Relaxed point defects in In2TeO6 (P321)

Each is one defect in a periodic cell, named by the atoms that it adds and removes. Nearby atoms may have rearranged, and its site needn't be the most stable one. Unless it was free, the lattice is the bulk crystal's, which may come from another functional.

One interstitial In atom (In19O54Te9, charge +3), loosely relaxed in r2SCAN+rVV10:
82
Lattice="8.9034 0 -4.8228 -4.4517 7.7105 -4.8228 4.4517 7.7105 4.8228" pbc="T T T"
In 5.634 9.964 -7.652
In 1.876 7.685 -7.326
In 5.785 5.492 -7.239
O 4.387 4.188 -6.177
O 0.276 6.677 -6.174
O 7.395 9.442 -6.169
O 1.426 9.487 -6.219
O 5.821 11.909 -6.191
O 7.431 4.576 -6.13
O 3.182 6.773 -5.934
O 4.408 9.354 -5.89
O 5.909 7.044 -5.802
In 7.212 2.886 -4.86
In -1.073 7.658 -4.883
In 2.809 4.861 -4.795
In 7.799 7.598 -4.835
Te 4.408 7.658 -4.814
In 5.944 10.355 -4.8
In 2.636 10.536 -4.828
In 7.401 12.795 -4.844
O -2.897 8.246 -3.781
O 3.095 8.626 -3.841
O 7.744 0.995 -3.711
O 4.283 6.146 -3.707
O 5.863 8.512 -3.735
O 8.78 13.929 -3.747
O 2.997 3.159 -3.546
O 5.72 3.556 -3.509
O 8.751 3.651 -3.5
O 1.42 5.89 -3.48
O -1.326 5.986 -3.5
O 0.165 8.699 -3.48
O 9.043 8.755 -3.539
O 1.214 11.239 -3.488
O 5.88 13.514 -3.501
O 7.501 6.061 -3.374
O 7.37 11.019 -3.439
O 4.43 11.124 -3.449
Te 4.464 2.538 -2.47
In 1.327 2.274 -2.446
Te 0.009 5.13 -2.412
Te 8.866 5.189 -2.366
In 1.839 7.728 -2.387
In 10.686 7.723 -2.435
Te -0.06 10.276 -2.433
Te 8.921 10.319 -2.425
Te 4.481 12.801 -2.378
In 1.327 13.129 -2.412
In 5.718 5.422 -2.335
In 5.767 9.837 -1.949
O 3.132 1.647 -1.414
O 10.365 9.584 -1.42
O -0.116 11.872 -1.356
O 4.396 4.095 -1.323
O 1.263 4.161 -1.327
O 0.232 6.703 -1.314
O 7.655 9.413 -1.293
O 1.3 9.535 -1.304
O 3 12.187 -1.334
O 7.464 4.528 -1.236
O 9.144 6.711 -1.248
O 5.708 11.843 -1.248
O 12.078 6.904 -1.088
O 5.86 7.135 -1.107
O 4.078 9.208 -1.082
O 1.471 14.761 -1.125
O -0.047 1.687 -0.989
O 3.126 6.743 -1.047
Te 0.066 0.049 -0.05
In 2.778 4.848 -0.028
Te 4.393 7.668 0.04
In 2.738 10.564 0.038
In 7.743 7.656 0.056
O 5.877 8.403 1.003
O 4.303 6.078 1.067
O 3.149 8.629 1.122
O 9.173 8.694 1.233
O 2.956 3.166 1.258
O 7.589 5.91 1.335
O 4.361 11.243 1.34
O 1.18 11.315 1.254
O 1.364 5.888 1.355

One interstitial In atom (In19O54Te9, charge +1), loosely relaxed in r2SCAN+rVV10:
82
Lattice="8.9034 0 -4.8228 -4.4517 7.7105 -4.8228 4.4517 7.7105 4.8228" pbc="T T T"
In 1.865 7.666 -7.265
In 5.78 5.465 -7.216
In 5.75 10.007 -7.166
O 4.379 4.188 -6.193
O 7.431 4.52 -6.163
O 1.331 9.43 -6.176
O 7.596 9.439 -6.203
O 0.262 6.754 -5.968
O 5.884 7.141 -5.968
O 5.937 11.816 -5.96
O 3.139 6.788 -5.852
O 4.258 9.317 -5.857
In 7.189 2.815 -4.891
In 7.74 7.785 -4.89
Te 8.896 0.022 -4.828
In 2.878 4.843 -4.768
Te 4.467 7.704 -4.828
In -1.186 7.786 -4.768
In 2.591 10.355 -4.801
In 7.538 12.492 -4.801
O 7.582 0.927 -3.777
O 8.937 3.425 -3.775
O 7.395 5.967 -3.774
O 4.377 6.105 -3.778
O 5.908 8.39 -3.777
O -3.029 8.453 -3.778
O 3.193 8.602 -3.701
O 8.754 13.891 -3.7
O 2.986 3.1 -3.559
O 0.269 8.751 -3.559
O 5.734 3.516 -3.492
O 1.435 5.855 -3.476
O -1.342 6.031 -3.475
O 9.075 8.694 -3.492
O 7.397 10.866 -3.515
O 1.254 11.291 -3.514
O 4.284 11.332 -3.342
O 5.845 13.47 -3.341
Te 8.899 5.139 -2.939
In 1.275 2.278 -2.393
Te 4.446 2.539 -2.448
Te -0.004 5.141 -2.42
In 1.836 7.681 -2.393
In 5.699 9.971 -2.442
Te 0.025 10.297 -2.447
Te 8.872 10.298 -2.448
In 1.329 13.208 -2.442
In 5.785 5.436 -2.344
In 10.712 7.69 -2.343
Te 4.448 12.851 -2.061
O 3.083 1.703 -1.37
O 4.371 4.121 -1.38
O 1.431 9.534 -1.37
O 7.494 9.551 -1.353
O 10.282 9.574 -1.381
O 0.068 11.864 -1.352
O 1.27 4.181 -1.341
O 0.193 6.723 -1.339
O -0.229 1.528 -1.147
O 7.257 4.37 -1.137
O 3.237 6.752 -1.146
O 9.056 6.949 -1.135
O 5.713 11.816 -1.145
O 2.918 12.276 -1.144
O 12.056 6.743 -1.033
O 5.935 7.074 -1.034
O 4.303 9.306 -1.03
O 1.45 14.75 -1.028
In 2.866 4.823 -0.068
In 8.899 5.141 -0.121
Te 4.432 7.699 -0.006
In 7.667 7.997 0.021
In 2.749 10.505 0.054
O 4.306 6.107 1.045
O 3.092 8.575 1.045
O 1.466 6.028 1.053
O 5.847 8.352 1.121
O 2.986 3.213 1.332
O 9.144 8.688 1.309
O 4.346 11.248 1.347
O 1.185 11.283 1.264
O 7.666 6.043 1.481

One interstitial In atom (In19O54Te9, charge +2, atomic moments summing to 0.8 μB), loosely relaxed in r2SCAN+rVV10:
82
Lattice="8.9034 0 -4.8228 -4.4517 7.7105 -4.8228 4.4517 7.7105 4.8228" pbc="T T T"
In 1.89 7.664 -7.277
In 5.777 5.465 -7.223
In 5.764 9.97 -7.202
O 4.353 4.184 -6.22
O 1.371 9.445 -6.217
O 7.592 9.484 -6.19
O 5.782 11.999 -6.186
O 7.419 4.542 -6.129
O 5.906 7.146 -5.967
O 0.305 6.774 -5.93
O 3.158 6.801 -5.862
O 4.316 9.363 -5.812
In 7.191 2.831 -4.89
In 7.754 7.775 -4.889
Te 8.888 0.035 -4.828
In 2.882 4.844 -4.767
Te 4.483 7.704 -4.827
In -1.189 7.789 -4.767
In 2.607 10.342 -4.818
In 7.544 12.513 -4.819
In 4.448 12.852 -4.777
O 7.609 0.965 -3.755
O 4.374 6.099 -3.797
O 5.927 8.346 -3.753
O -3.023 8.453 -3.797
O 3.211 8.6 -3.7
O 8.748 13.907 -3.699
O 2.988 3.084 -3.575
O 8.902 3.478 -3.641
O 7.461 5.97 -3.64
O 0.281 8.761 -3.574
O 7.36 10.871 -3.557
O 1.275 11.319 -3.557
O 5.723 3.526 -3.515
O 1.444 5.838 -3.451
O -1.33 6.047 -3.452
O 9.089 8.698 -3.515
O 4.227 11.318 -3.312
O 5.884 13.428 -3.309
Te 8.901 5.14 -2.765
Te 4.455 2.527 -2.47
In 5.685 9.951 -2.455
Te 0.031 10.31 -2.47
Te 8.858 10.298 -2.471
In 1.317 13.23 -2.456
In 1.278 2.274 -2.399
Te -0.003 5.141 -2.389
In 5.747 5.443 -2.381
In 1.838 7.685 -2.399
In 10.737 7.721 -2.38
Te 4.448 12.852 -1.963
O 3.099 1.682 -1.397
O 4.413 4.102 -1.366
O 7.495 4.412 -1.366
O 8.973 6.723 -1.364
O 7.487 9.509 -1.395
O 10.243 9.548 -1.367
O 1.44 9.559 -1.397
O 0.036 11.891 -1.393
O 1.255 4.158 -1.306
O 0.219 6.722 -1.305
O -0.244 1.544 -1.147
O 3.23 6.732 -1.145
O 5.707 11.77 -1.107
O 2.88 12.302 -1.108
O 11.986 6.77 -0.987
O 5.947 6.999 -0.987
O 4.304 9.283 -1.041
O 1.43 14.761 -1.04
In 2.852 4.817 -0.067
Te 4.424 7.685 -0.005
In 7.647 7.992 0.005
In 2.748 10.501 0.055
O 3.088 8.581 1.025
O 4.258 6.112 1.069
O 5.835 8.338 1.122
O 1.436 5.973 1.184
O 1.17 11.289 1.247
O 2.982 3.198 1.308
O 9.159 8.654 1.267
O 4.327 11.249 1.372
O 7.681 6.098 1.511

O in place of one Te atom (In18O55Te8, charge +2), loosely relaxed in r2SCAN+rVV10:
81
Lattice="8.9034 0 -4.8228 -4.4517 7.7105 -4.8228 4.4517 7.7105 4.8228" pbc="T T T"
In 1.968 7.756 -7.392
In 5.72 9.972 -7.28
In 5.857 5.445 -7.22
O 1.452 9.545 -6.259
O 4.381 4.229 -6.22
O 0.351 6.733 -6.192
O 7.538 9.389 -6.244
O 5.683 11.879 -6.152
O 7.463 4.573 -6.072
O 4.235 9.257 -6.018
O 3.159 6.804 -5.944
O 5.916 7.067 -5.912
In 2.82 4.87 -4.851
Te 4.449 7.724 -4.871
In 7.246 12.614 -4.897
In 7.039 3.017 -4.794
In -0.908 7.645 -4.825
In 7.735 7.698 -4.845
In 2.79 10.571 -4.84
O -3.737 7.291 -4.578
O 7.634 1.064 -4.195
O 4.291 6.162 -3.783
O -2.861 8.177 -3.835
O 5.887 8.424 -3.823
O 3.176 8.671 -3.788
O 8.885 14.108 -3.691
O 2.975 3.148 -3.551
O 9.067 8.782 -3.599
O 7.4 10.967 -3.565
O 8.737 3.525 -3.461
O 5.599 3.652 -3.496
O 7.51 6.01 -3.453
O 0.305 8.712 -3.521
O 1.225 11.273 -3.547
O 4.38 11.29 -3.5
O 5.945 13.607 -3.532
O 1.507 5.821 -3.382
O -1.207 6.004 -3.391
In 1.357 2.285 -2.472
In 10.598 7.745 -2.515
Te -0.015 10.286 -2.451
Te 8.863 10.359 -2.503
In 1.331 13.167 -2.466
Te 4.434 2.559 -2.438
Te 8.849 5.133 -2.387
In 1.897 7.736 -2.388
In 5.727 9.975 -2.436
Te 4.503 12.872 -2.422
Te 0.078 5.129 -2.309
In 5.687 5.512 -2.348
O 3.103 1.603 -1.395
O 7.547 9.464 -1.404
O 1.415 9.608 -1.359
O 10.281 9.644 -1.447
O -0.147 11.935 -1.424
O 4.323 4.132 -1.329
O 7.383 4.563 -1.279
O 9.092 6.723 -1.32
O 5.724 11.886 -1.322
O 3.018 12.306 -1.324
O 1.237 4.032 -1.214
O 0.308 6.693 -1.222
O 12.028 7.023 -1.12
O 3.181 6.794 -1.038
O 5.897 7.103 -1.002
O 4.331 9.331 -0.993
O 12.385 8.376 -0.766
O 1.682 14.215 -0.554
In 2.796 4.846 0.041
In 7.763 7.762 -0.023
In 2.81 10.62 -0.006
Te 4.429 7.734 0.06
O 4.266 6.13 1.106
O 3.145 8.675 1.111
O 2.944 3.082 1.244
O 5.868 8.281 1.225
O 9.182 8.75 1.227
O 1.222 11.349 1.227
O 1.371 5.846 1.341
O 7.6 6.067 1.365
O 4.36 11.227 1.442

O in place of one Te atom (In18O55Te8, charge +4, atomic moments summing to 1.7 μB), loosely relaxed in r2SCAN+rVV10:
81
Lattice="8.9034 0 -4.8228 -4.4517 7.7105 -4.8228 4.4517 7.7105 4.8228" pbc="T T T"
In 1.866 7.775 -7.272
In 5.764 5.421 -7.246
In 5.807 9.976 -7.187
O 0.235 6.732 -6.275
O 7.58 9.493 -6.17
O 1.471 9.595 -6.202
O 7.402 4.518 -6.141
O 3.144 6.845 -5.916
O 5.932 7.086 -5.946
O 4.392 9.387 -5.8
In 7.053 2.795 -4.971
In 2.777 4.856 -4.867
Te 4.487 7.694 -4.855
In 7.766 7.805 -4.931
In -1.097 7.723 -4.84
In 2.711 10.422 -4.696
In 7.482 12.597 -4.745
O 5.691 13.797 -3.962
O 4.314 6.08 -3.861
O 8.298 4.828 -3.751
O -2.968 8.488 -3.769
O 7.66 1.064 -3.732
O 5.949 8.237 -3.713
O 3.237 8.596 -3.709
O 8.73 13.957 -3.656
O 7.391 10.812 -3.612
O 4.351 11.285 -3.569
O 4.724 1.083 -3.549
O 2.991 3.219 -3.507
O 5.749 3.627 -3.529
O 1.422 5.855 -3.458
O 0.262 8.705 -3.531
O 1.227 11.308 -3.535
O -1.321 6.03 -3.447
O 9.066 8.526 -3.425
O 7.738 5.942 -3.339
O 10.549 5.406 -2.766
Te 4.488 2.615 -2.46
O 8.198 3.757 -2.472
In 5.685 9.938 -2.465
Te 8.84 10.223 -2.468
Te 0.032 10.286 -2.461
In 1.334 2.28 -2.397
Te 0.004 5.133 -2.379
In 5.693 5.558 -2.433
In 1.858 7.68 -2.391
Te 4.319 12.841 -2.431
In 1.224 13.236 -2.365
In 10.725 7.615 -2.275
O 10.495 4.567 -1.745
O 5.804 12.009 -1.579
O 7.657 4.397 -1.474
O 3.165 1.753 -1.357
O 4.501 4.178 -1.351
O 7.491 9.402 -1.372
O 1.417 9.542 -1.366
O 10.217 9.458 -1.373
O 8.794 11.83 -1.405
O -0.065 11.873 -1.366
O 2.962 12.222 -1.285
O 1.234 4.163 -1.219
O 0.247 6.678 -1.226
O -0.172 1.645 -1.069
O 3.222 6.724 -1.121
O 12.186 6.803 -1.048
O 5.94 6.993 -0.975
O 4.32 9.292 -1.007
O 1.497 14.782 -0.982
O 9.467 6.597 -0.374
In 2.921 4.753 -0.101
Te 0.046 0.094 0.025
Te 4.418 7.683 0.034
In 2.789 10.524 0.039
In 7.705 7.796 0.103
O 3.036 8.533 1.05
O 4.187 6.089 1.091
O 5.839 8.316 1.152
O 2.969 3.144 1.286
O 7.439 5.976 1.343
O 1.193 11.199 1.275
O 4.39 11.257 1.359

O in place of one Te atom (In18O55Te8, charge -2, atomic moments summing to 1.7 μB), loosely relaxed in r2SCAN+rVV10:
81
Lattice="8.9034 0 -4.8228 -4.4517 7.7105 -4.8228 4.4517 7.7105 4.8228" pbc="T T T"
In 2.108 7.675 -7.451
In 5.544 9.787 -7.483
In 5.705 5.614 -7.371
O 7.49 9.324 -6.271
O 4.356 4.191 -6.205
O 1.455 9.532 -6.217
O 7.384 4.584 -6.128
O 0.237 6.756 -6.134
O 5.731 11.839 -6.133
O 3.089 6.836 -5.776
O 5.89 7.01 -5.814
O 4.342 9.31 -5.818
In 7.264 2.903 -4.814
In 2.817 4.827 -4.818
In -1.091 7.693 -4.812
Te 4.458 7.714 -4.77
In 7.786 7.747 -4.799
In 2.776 10.571 -4.835
In 7.25 12.608 -4.839
O 4.293 6.13 -3.706
O -2.849 8.066 -3.716
O 5.916 8.367 -3.718
O 3.193 8.671 -3.693
O 7.805 1.292 -3.584
O 0.277 8.683 -3.564
O 7.41 10.869 -3.565
O 2.975 3.135 -3.508
O 5.683 3.59 -3.541
O 8.902 3.693 -3.536
O -1.301 5.925 -3.516
O 9.163 8.728 -3.503
O 1.21 11.231 -3.515
O 5.747 13.604 -3.52
O 1.423 5.81 -3.441
O 7.627 6.075 -3.404
O 4.294 11.298 -3.43
O 8.359 13.816 -3.446
Te 4.479 2.546 -2.452
Te -0.058 10.219 -2.455
Te 8.887 10.303 -2.457
Te -0.018 5.088 -2.368
Te 9.003 5.195 -2.355
In 5.797 5.438 -2.404
In 1.843 7.677 -2.426
In 5.741 10.022 -2.438
Te 4.387 12.911 -2.362
In 1.163 13.141 -2.361
In 1.277 2.173 -2.313
In 10.996 7.789 -2.184
O 3.136 1.67 -1.373
O 1.376 9.503 -1.359
O 7.537 9.451 -1.36
O -0.469 1.643 -1.288
O 1.245 4.125 -1.268
O 4.387 4.134 -1.346
O 7.48 4.566 -1.301
O 0.212 6.691 -1.311
O 10.263 9.598 -1.325
O -0.092 11.762 -1.334
O 5.676 11.915 -1.313
O 2.915 12.289 -1.26
O 9.218 6.757 -1.231
O 3.181 6.77 -1.11
O 5.925 7.083 -1.1
O 4.295 9.314 -1.083
O 1.453 14.881 -1.145
O 0.421 15.087 -0.22
In 2.786 4.852 0.013
Te 4.459 7.716 -0.045
In 7.762 7.732 -0.003
In 2.769 10.555 -0.007
O 4.352 6.089 0.951
O 5.883 8.383 1.042
O 3.123 8.599 0.993
O 2.932 3.11 1.259
O 9.174 8.696 1.268
O 1.248 11.301 1.287
O 1.508 5.961 1.409
O 7.459 6.052 1.416
O 4.375 11.201 1.378
O 3.453 6.536 3.576

O in place of one Te atom (In18O55Te8, charge -4), loosely relaxed in r2SCAN+rVV10:
81
Lattice="8.9034 0 -4.8228 -4.4517 7.7105 -4.8228 4.4517 7.7105 4.8228" pbc="T T T"
In 2.228 7.59 -7.529
In 5.593 5.537 -7.352
In 5.439 9.847 -7.447
O 7.454 9.293 -6.333
O 0.307 6.734 -6.179
O 1.427 9.517 -6.178
O 5.738 11.838 -6.167
O 4.341 4.098 -6.146
O 7.351 4.56 -6.141
O 5.835 7.035 -5.859
O 3.012 6.89 -5.681
O 4.391 9.369 -5.685
In -0.943 7.696 -4.875
In 7.345 2.774 -4.85
In 2.777 4.82 -4.827
In 7.762 7.746 -4.826
In 2.714 10.582 -4.831
In 7.255 12.642 -4.797
O -3.633 7.442 -4.709
Te 4.437 7.713 -4.738
O -2.753 8.196 -3.805
O 4.314 6.086 -3.732
O 5.915 8.317 -3.687
O 5.734 3.551 -3.558
O 8.948 3.769 -3.618
O 0.297 8.715 -3.568
O 3.191 8.667 -3.637
O 7.394 10.832 -3.56
O 5.612 13.605 -3.617
O 2.979 3.131 -3.516
O 1.363 5.843 -3.477
O -1.374 5.975 -3.497
O 9.132 8.71 -3.533
O 1.193 11.284 -3.463
O 7.887 1.37 -3.399
O 7.633 6.095 -3.421
O 4.222 11.288 -3.426
O 8.215 13.746 -3.293
Te 4.504 2.546 -2.471
In 5.717 10.029 -2.471
Te -0.076 5.082 -2.4
Te 9.046 5.237 -2.393
In 5.829 5.414 -2.429
In 1.823 7.664 -2.407
Te -0.065 10.246 -2.447
Te 8.865 10.231 -2.437
Te 4.32 12.915 -2.393
In 1.228 2.126 -2.275
In 0.989 13.296 -2.17
In 11.219 7.82 -2.108
O 3.163 1.726 -1.373
O 4.412 4.147 -1.368
O 7.489 9.403 -1.364
O 1.36 9.477 -1.357
O 5.66 11.929 -1.369
O 1.245 4.147 -1.33
O 7.517 4.57 -1.328
O 0.186 6.682 -1.324
O 9.247 6.786 -1.27
O 10.197 9.508 -1.279
O 3.218 6.734 -1.176
O -0.057 11.677 -1.216
O 2.871 12.325 -1.236
O 5.945 7.071 -1.129
O 4.296 9.32 -1.11
O 1.625 15.086 -1.125
Te 4.471 7.706 -0.091
In 2.784 4.856 -0.001
In 7.784 7.7 0.002
In 2.75 10.549 -0.015
O 4.396 6.082 0.901
O 3.063 8.542 0.879
O 5.875 8.407 0.997
O 2.924 3.145 1.278
O 9.198 8.667 1.284
O 1.245 11.245 1.335
O 4.38 11.251 1.287
O 1.523 6.013 1.357
O 7.366 6.083 1.461
O 3.911 9.338 3.392
O 3.483 6.35 3.479

O in place of one Te atom (In18O55Te8, charge +3, atomic moments summing to 0.9 μB), loosely relaxed in r2SCAN+rVV10:
81
Lattice="8.9034 0 -4.8228 -4.4517 7.7105 -4.8228 4.4517 7.7105 4.8228" pbc="T T T"
In 5.753 5.43 -7.257
In 1.854 7.777 -7.257
In 5.818 10.051 -7.187
O 0.236 6.729 -6.259
O 4.36 4.116 -6.217
O 7.596 9.468 -6.183
O 1.439 9.587 -6.185
O 7.394 4.519 -6.149
O 3.145 6.844 -5.909
O 5.925 7.068 -5.933
O 4.39 9.379 -5.83
In 7.048 2.805 -4.964
In 2.797 4.857 -4.853
Te 4.488 7.706 -4.854
In 7.76 7.778 -4.922
Te 8.928 0.09 -4.785
In -1.115 7.741 -4.815
In 2.741 10.466 -4.756
In 7.434 12.581 -4.834
O 5.694 13.8 -3.966
O 4.307 6.103 -3.83
O 7.615 1.047 -3.745
O 8.325 4.872 -3.693
O 5.948 8.275 -3.731
O -3.005 8.49 -3.732
O 3.231 8.62 -3.727
O 8.706 13.93 -3.678
O 7.404 10.838 -3.607
O 4.367 11.294 -3.558
O 4.699 1.074 -3.535
O 2.974 3.203 -3.511
O 5.721 3.607 -3.536
O 1.42 5.845 -3.46
O 0.285 8.673 -3.528
O 1.274 11.277 -3.523
O -1.323 6.031 -3.444
O 7.65 6 -3.376
O 9.076 8.549 -3.449
O 10.603 5.398 -2.874
In 5.701 9.949 -2.461
Te 8.852 10.229 -2.475
Te 0.058 10.261 -2.466
In 1.321 2.284 -2.385
Te 4.467 2.615 -2.447
O 8.209 3.827 -2.432
Te 0.003 5.132 -2.372
In 5.719 5.526 -2.418
In 1.882 7.666 -2.402
Te 4.329 12.841 -2.419
In 10.672 7.547 -2.296
In 1.239 13.222 -2.348
O 10.528 4.507 -1.803
O 5.804 12.018 -1.552
O 3.145 1.728 -1.363
O 4.442 4.183 -1.355
O 7.553 4.433 -1.433
O 7.506 9.407 -1.372
O 1.44 9.52 -1.365
O 10.235 9.451 -1.391
O -0.027 11.847 -1.363
O 2.977 12.219 -1.272
O 1.239 4.166 -1.222
O 0.25 6.681 -1.237
O 3.213 6.727 -1.094
O 12.186 6.812 -1.073
O -0.164 1.657 -1.042
O 5.938 7.027 -0.997
O 4.323 9.299 -1.005
O 1.493 14.781 -0.96
O 9.461 6.595 -0.386
In 2.893 4.776 -0.03
Te 4.428 7.686 0.039
In 2.792 10.506 0.044
In 7.698 7.791 0.1
O 4.26 6.084 1.074
O 3.052 8.521 1.068
O 3.03 3.085 1.242
O 5.847 8.331 1.153
O 1.213 11.203 1.275
O 7.447 5.977 1.364
O 4.383 11.257 1.364

O in place of one Te atom (In18O55Te8, charge +1, atomic moments summing to 0.9 μB), loosely relaxed in r2SCAN+rVV10:
81
Lattice="8.9034 0 -4.8228 -4.4517 7.7105 -4.8228 4.4517 7.7105 4.8228" pbc="T T T"
In 2.084 7.564 -7.51
In 5.637 5.569 -7.426
In 5.743 9.936 -7.258
O 1.538 9.488 -6.316
O 4.407 4.18 -6.184
O 7.354 4.645 -6.189
O 0.365 6.709 -6.216
O 7.567 9.381 -6.232
O 5.72 11.866 -6.15
O 5.862 7.095 -5.976
O 4.276 9.279 -5.935
O 3.059 6.846 -5.788
In 7.104 3.099 -4.867
In 2.822 4.859 -4.858
In -0.843 7.726 -4.895
Te 4.447 7.715 -4.83
In 7.724 7.682 -4.847
In 2.761 10.546 -4.83
In 7.226 12.557 -4.766
O -3.375 7.313 -4.477
O 7.63 1.108 -4.217
O -2.786 8.587 -4.111
O 4.316 6.135 -3.762
O 5.915 8.356 -3.781
O 3.221 8.673 -3.709
O 5.663 13.558 -3.651
O 3.04 3.167 -3.556
O 9.091 8.752 -3.585
O 8.769 3.51 -3.468
O 5.676 3.647 -3.524
O 7.538 5.961 -3.488
O -1.29 6.059 -3.49
O 0.349 8.74 -3.53
O 7.378 10.844 -3.531
O 1.24 11.294 -3.505
O 1.458 5.828 -3.412
O 4.3 11.225 -3.429
O 8.238 13.834 -3.437
In 1.418 2.322 -2.456
Te 4.535 2.535 -2.484
In 10.624 7.719 -2.521
Te 8.88 10.324 -2.466
Te 8.881 5.109 -2.388
Te -0.012 5.157 -2.381
In 5.729 5.503 -2.352
In 1.899 7.714 -2.382
In 5.734 9.942 -2.402
Te 0.006 10.293 -2.434
Te 4.42 12.84 -2.397
In 1.278 13.176 -2.333
O 10.373 9.631 -1.471
O 3.197 1.664 -1.44
O 9.086 6.72 -1.356
O 7.585 9.41 -1.362
O -0.146 11.912 -1.361
O 4.398 4.112 -1.342
O 7.417 4.553 -1.273
O 0.256 6.706 -1.274
O 1.419 9.577 -1.339
O 5.725 11.882 -1.345
O 1.175 4.07 -1.236
O 2.977 12.29 -1.239
O 3.179 6.778 -1.011
O 5.908 7.076 -0.985
O 11.925 7.067 -0.955
O 4.312 9.297 -0.994
O 1.624 14.843 -0.968
O 12.605 8.229 -0.579
In 2.822 4.821 0.005
In 7.787 7.699 0.027
In 2.792 10.58 0.016
Te 4.453 7.72 0.079
O 3.173 8.665 1.14
O 4.266 6.146 1.151
O 5.897 8.355 1.174
O 9.249 8.71 1.196
O 1.183 11.336 1.211
O 2.976 3.117 1.271
O 1.401 5.83 1.335
O 7.484 6.045 1.433
O 4.351 11.227 1.416

O in place of one Te atom (In18O55Te8, charge +5, atomic moments summing to 0.8 μB), loosely relaxed in r2SCAN+rVV10:
81
Lattice="8.9034 0 -4.8228 -4.4517 7.7105 -4.8228 4.4517 7.7105 4.8228" pbc="T T T"
In 5.754 5.406 -7.217
In 1.893 7.812 -7.183
In 5.844 9.962 -7.192
O 0.263 6.728 -6.244
O 7.619 9.52 -6.176
O 1.451 9.608 -6.181
O 7.404 4.527 -6.087
O 5.934 7.119 -5.982
O 3.181 6.809 -5.933
O 4.387 9.406 -5.827
In 7.048 2.769 -4.971
Te 4.501 7.703 -4.867
In 7.767 7.814 -4.949
Te 8.924 0.068 -4.797
In 2.793 4.837 -4.847
In -1.129 7.721 -4.822
In 7.573 12.517 -4.786
In 2.735 10.451 -4.71
O 5.687 13.675 -4.055
O 4.338 6.076 -3.886
O -2.988 8.486 -3.79
O 7.638 1.027 -3.726
O 5.951 8.255 -3.731
O 3.232 8.595 -3.745
O 8.732 13.92 -3.67
O 8.354 4.986 -3.61
O 0.279 8.694 -3.561
O 7.398 10.794 -3.596
O 1.238 11.34 -3.578
O 2.992 3.145 -3.548
O 5.773 3.596 -3.506
O 9.087 8.515 -3.453
O 10.085 11.192 -3.539
O 4.347 11.319 -3.534
O 1.425 5.828 -3.45
O -1.333 6.026 -3.424
O 7.646 6.028 -3.318
O 10.56 5.41 -2.856
Te 4.477 2.599 -2.46
In 5.701 9.943 -2.48
Te 8.855 10.189 -2.458
Te 0.063 10.281 -2.505
In 1.312 2.282 -2.369
Te -0.003 5.126 -2.362
In 5.644 5.545 -2.405
In 10.803 7.612 -2.402
In 1.859 7.67 -2.418
In 1.209 13.271 -2.424
O 8.276 3.974 -2.319
Te 4.29 12.821 -2.331
O 10.477 4.566 -1.83
O 5.802 11.989 -1.54
O 3.156 1.711 -1.382
O 4.441 4.167 -1.371
O 7.555 4.53 -1.396
O 7.495 9.358 -1.389
O 10.214 9.376 -1.366
O 1.455 9.551 -1.416
O 8.811 11.782 -1.373
O -0.024 11.873 -1.423
O 1.219 4.147 -1.202
O 0.264 6.674 -1.218
O 3.248 6.726 -1.166
O 2.904 12.258 -1.232
O -0.214 1.609 -1.081
O 12.131 6.781 -1.035
O 5.95 6.991 -0.953
O 4.331 9.316 -1.039
O 1.47 14.775 -0.998
O 9.526 6.516 -0.283
In 2.891 4.765 -0.078
Te 4.412 7.706 -0.012
In 2.774 10.536 0.034
In 7.635 7.871 0.168
O 3.034 8.572 0.983
O 4.145 6.139 1.083
O 2.994 3.111 1.25
O 5.792 8.326 1.168
O 9.203 8.738 1.283
O 7.486 6.01 1.373
O 4.367 11.249 1.378

O in place of one Te atom (In18O55Te8, charge -1, atomic moments summing to 0.9 μB), loosely relaxed in r2SCAN+rVV10:
81
Lattice="8.9034 0 -4.8228 -4.4517 7.7105 -4.8228 4.4517 7.7105 4.8228" pbc="T T T"
In 5.552 9.813 -7.501
In 1.977 7.792 -7.363
In 5.831 5.597 -7.312
O 4.337 4.289 -6.3
O 7.496 9.357 -6.242
O 1.406 9.575 -6.207
O 5.671 11.801 -6.166
O 7.421 4.59 -6.128
O 0.236 6.778 -6.134
O 3.17 6.829 -5.898
O 5.922 6.998 -5.783
O 4.336 9.321 -5.849
In 7.174 12.506 -4.911
In 7.256 2.908 -4.811
In 2.829 4.846 -4.821
In -1.146 7.7 -4.788
Te 4.461 7.728 -4.801
In 7.794 7.763 -4.807
In 2.809 10.582 -4.85
O 8.767 13.807 -3.921
O 4.269 6.157 -3.722
O 5.903 8.389 -3.733
O 3.167 8.668 -3.744
O 7.794 1.255 -3.598
O 8.878 3.711 -3.557
O -2.846 8.05 -3.608
O 0.262 8.668 -3.552
O 7.416 10.886 -3.584
O 1.224 11.198 -3.553
O 2.928 3.143 -3.511
O 5.644 3.605 -3.549
O -1.24 5.915 -3.532
O 9.161 8.74 -3.482
O 4.375 11.33 -3.478
O 5.909 13.614 -3.462
O 1.467 5.829 -3.428
O 7.607 6.105 -3.401
Te 4.42 2.581 -2.452
Te -0.06 10.211 -2.462
Te 8.894 10.346 -2.473
In 1.27 13.057 -2.46
Te 0.032 5.101 -2.365
Te 8.963 5.208 -2.364
In 5.766 5.459 -2.41
In 1.862 7.701 -2.411
In 5.733 10.014 -2.429
Te 4.463 12.918 -2.375
In 1.206 2.168 -2.275
In 10.914 7.854 -2.201
O 3.085 1.641 -1.381
O 4.344 4.159 -1.35
O 1.387 9.531 -1.361
O 7.538 9.507 -1.366
O -0.108 11.79 -1.397
O 1.261 4.128 -1.252
O 7.449 4.568 -1.318
O 0.238 6.7 -1.299
O 10.226 9.65 -1.297
O 5.701 11.912 -1.297
O 2.979 12.265 -1.316
O -0.489 1.572 -1.202
O 12.186 6.538 -1.201
O 9.197 6.749 -1.211
O 3.177 6.784 -1.07
O 5.918 7.089 -1.077
O 4.303 9.312 -1.061
O 1.342 14.469 -0.855
O 0.207 14.819 -0.08
In 2.78 4.868 0.043
Te 4.457 7.718 -0.005
In 7.747 7.773 -0.015
In 2.799 10.576 -0.008
O 4.347 6.096 1.003
O 3.135 8.625 1.029
O 5.883 8.354 1.102
O 2.933 3.099 1.241
O 9.141 8.727 1.271
O 1.274 11.309 1.281
O 1.51 5.973 1.449
O 7.542 6.061 1.392
O 4.396 11.211 1.387
